Relaxed structures: Im-3m W(100) on Cmcm TiSi2(010)

5 cells of W(100) on 4 of TiSi2(010), with [012] along [100]; the film is strained by +0.9% and −0.3% in the plane and −0.1% along its normal. The learned potential PET-MAD placed the film on the substrate, for up to three pairs of terminations. DFT then relaxed up to 6 Å on each side of the interface, with the rest of the substrate held and the rest of the film rigid, and the same atoms of each slab alone.

The interface (Si32Ti16W40), relaxed in r2SCAN+rVV10:
88
Lattice="7.0448 0 0 0 7.1268 0 0 0 38.4" pbc="T T F"
Si 3.518 0.892 7.086
Si 7.04 0.892 7.086
Si 1.759 2.679 7.101
Si 5.282 2.679 7.101
Si 3.518 4.456 7.086
Si 7.04 4.456 7.086
Si 1.759 6.242 7.101
Si 5.282 6.242 7.101
Ti 1.759 0.892 9.116
Ti 5.281 0.892 9.116
Ti 1.759 4.455 9.116
Ti 5.281 4.455 9.116
Si 3.52 2.674 9.602
Si 7.042 2.674 9.602
Si 3.52 6.238 9.602
Si 7.042 6.238 9.602
Si 0 0.89 11.22
Si 3.522 0.89 11.22
Si 0 4.454 11.22
Si 3.522 4.454 11.22
Ti 1.761 2.673 11.839
Ti 5.284 2.673 11.839
Ti 1.761 6.236 11.839
Ti 5.284 6.236 11.839
Si 1.761 0.891 13.807
Si 5.283 0.89 13.8
Si 0.007 2.678 13.842
Si 3.517 2.677 13.841
Si 1.761 4.454 13.832
Si 5.284 4.454 13.831
Si 0.005 6.231 13.841
Si 3.515 6.23 13.842
Ti 3.547 0.888 15.763
Ti 7.019 0.892 15.763
Ti 3.466 4.442 15.851
Ti 0.056 4.466 15.851
Si 5.314 2.635 16.42
Si 5.253 6.272 16.421
Si 1.78 2.514 16.597
Si 1.742 6.394 16.598
Si 5.284 4.453 17.907
Si 5.284 0.89 18.147
Si 1.761 4.454 18.089
Ti 3.633 2.637 18.471
Ti 0.03 2.784 18.48
Ti 3.492 6.121 18.481
Ti 6.932 6.269 18.474
Si 1.761 0.889 19.312
W 3.978 0.38 20.526
W 6.591 1.399 20.526
W 2.277 3.128 20.541
W 5.284 4.453 20.465
W 1.247 5.777 20.54
W 1.762 0.889 22.076
W 4.545 2.374 22.054
W 0.301 3.709 22.057
W 3.223 5.197 22.057
W 6.024 6.531 22.054
W 3.889 0.19 23.655
W 6.68 1.588 23.655
W 2.45 3.041 23.656
W 5.284 4.453 23.659
W 1.074 5.864 23.656
W 1.762 0.889 25.221
W 4.571 2.318 25.223
W 0.349 3.729 25.224
W 3.175 5.176 25.224
W 5.998 6.587 25.223
W 3.875 0.176 26.818
W 6.693 1.602 26.818
W 2.466 3.027 26.818
W 5.284 4.453 26.818
W 1.057 5.878 26.818
W 1.762 0.89 28.356
W 4.58 2.315 28.356
W 0.353 3.74 28.356
W 3.171 5.166 28.356
W 5.989 6.591 28.356
W 3.878 0.178 30.006
W 6.696 1.603 30.006
W 2.469 3.028 30.006
W 5.287 4.454 30.006
W 1.06 5.879 30.006
W 1.768 0.888 31.392
W 4.586 2.314 31.392
W 0.359 3.739 31.392
W 3.177 5.165 31.392
W 5.995 6.59 31.392

The strained slab of Im-3m W(100) alone (W40), relaxed in r2SCAN+rVV10:
40
Lattice="7.0448 0 0 0 7.1268 0 0 0 24" pbc="T T F"
W 3.876 0.173 6.615
W 6.694 1.598 6.615
W 2.467 3.023 6.615
W 5.285 4.449 6.615
W 1.058 5.874 6.615
W 1.761 0.886 8.003
W 4.579 2.312 8.003
W 0.352 3.737 8.003
W 3.17 5.162 8.003
W 5.988 6.588 8.003
W 3.875 0.173 9.649
W 6.693 1.599 9.649
W 2.466 3.024 9.649
W 5.284 4.45 9.649
W 1.057 5.875 9.649
W 1.761 0.886 11.193
W 4.579 2.312 11.193
W 0.352 3.737 11.193
W 3.17 5.162 11.193
W 5.988 6.588 11.193
W 3.874 0.174 12.799
W 6.692 1.599 12.799
W 2.465 3.024 12.799
W 5.283 4.45 12.799
W 1.056 5.875 12.799
W 1.761 0.887 14.337
W 4.579 2.312 14.337
W 0.352 3.737 14.337
W 3.17 5.163 14.337
W 5.988 6.588 14.337
W 3.877 0.175 15.987
W 6.695 1.6 15.987
W 2.468 3.025 15.987
W 5.286 4.451 15.987
W 1.059 5.876 15.987
W 1.767 0.886 17.373
W 4.585 2.311 17.373
W 0.358 3.736 17.373
W 3.176 5.162 17.373
W 5.994 6.587 17.373

The interface (Si32Ti16W40), relaxed in r2SCAN+rVV10:
88
Lattice="7.0448 0 0 0 7.1268 0 0 0 38.4" pbc="T T F"
Si 1.762 0.889 6.915
Si 5.284 0.889 6.915
Si 1.762 4.452 6.915
Si 5.284 4.452 6.915
Ti 0 2.671 7.506
Ti 3.522 2.671 7.506
Ti 0 6.235 7.506
Ti 3.522 6.235 7.506
Si 0.002 0.893 9.458
Si 3.524 0.893 9.458
Si 1.763 2.675 9.48
Si 5.285 2.675 9.48
Si 0.002 4.457 9.458
Si 3.524 4.457 9.458
Si 1.763 6.238 9.48
Si 5.285 6.238 9.48
Ti 1.761 0.891 11.475
Ti 5.284 0.891 11.475
Ti 1.761 4.454 11.475
Ti 5.284 4.454 11.475
Si 0 2.673 12.047
Si 3.522 2.673 12.047
Si 0 6.236 12.047
Si 3.522 6.236 12.047
Si 0 0.891 13.623
Si 3.522 0.891 13.623
Si 0 4.454 13.623
Si 3.522 4.454 13.623
Ti 1.761 2.673 14.181
Ti 5.284 2.673 14.202
Ti 1.762 6.236 14.203
Ti 5.284 6.236 14.201
Si 1.75 0.906 16.199
Si 5.29 0.901 16.187
Si 0.015 2.686 16.208
Si 3.51 2.661 16.208
Si 1.776 4.441 16.199
Si 5.281 4.446 16.187
Si 0.01 6.231 16.2
Si 3.515 6.243 16.2
Ti 3.481 0.886 18.177
Ti 7.031 0.937 18.183
Ti 3.54 4.411 18.183
Ti 0.046 4.462 18.177
Si 5.286 6.237 18.232
Si 5.286 2.675 18.636
Si 1.764 6.238 18.645
Si 1.764 2.674 19.361
W 1.206 0.488 20.642
W 3.929 2.103 20.646
W 6.645 3.246 20.646
W 2.323 4.862 20.642
W 5.287 6.238 20.689
W 5.998 1.223 22.177
W 1.765 2.675 22.189
W 4.577 4.127 22.177
W 0.327 5.524 22.179
W 3.203 6.953 22.179
W 1.07 0.534 23.783
W 3.881 1.972 23.783
W 6.694 3.378 23.783
W 2.46 4.816 23.783
W 5.287 6.238 23.805
W 5.995 1.247 25.343
W 4.58 4.104 25.343
W 0.353 5.524 25.344
W 3.177 6.954 25.344
W 1.765 2.675 25.357
W 1.06 0.537 26.943
W 3.878 1.962 26.943
W 6.696 3.388 26.943
W 2.47 4.813 26.943
W 5.287 6.238 26.943
W 5.992 1.25 28.482
W 1.765 2.675 28.482
W 4.583 4.101 28.482
W 0.356 5.526 28.482
W 3.174 6.952 28.482
W 1.063 0.538 30.132
W 3.881 1.963 30.132
W 6.699 3.389 30.132
W 2.472 4.814 30.132
W 5.29 6.24 30.132
W 5.998 1.249 31.518
W 1.771 2.674 31.518
W 4.589 4.1 31.518
W 0.362 5.525 31.518
W 3.18 6.95 31.518
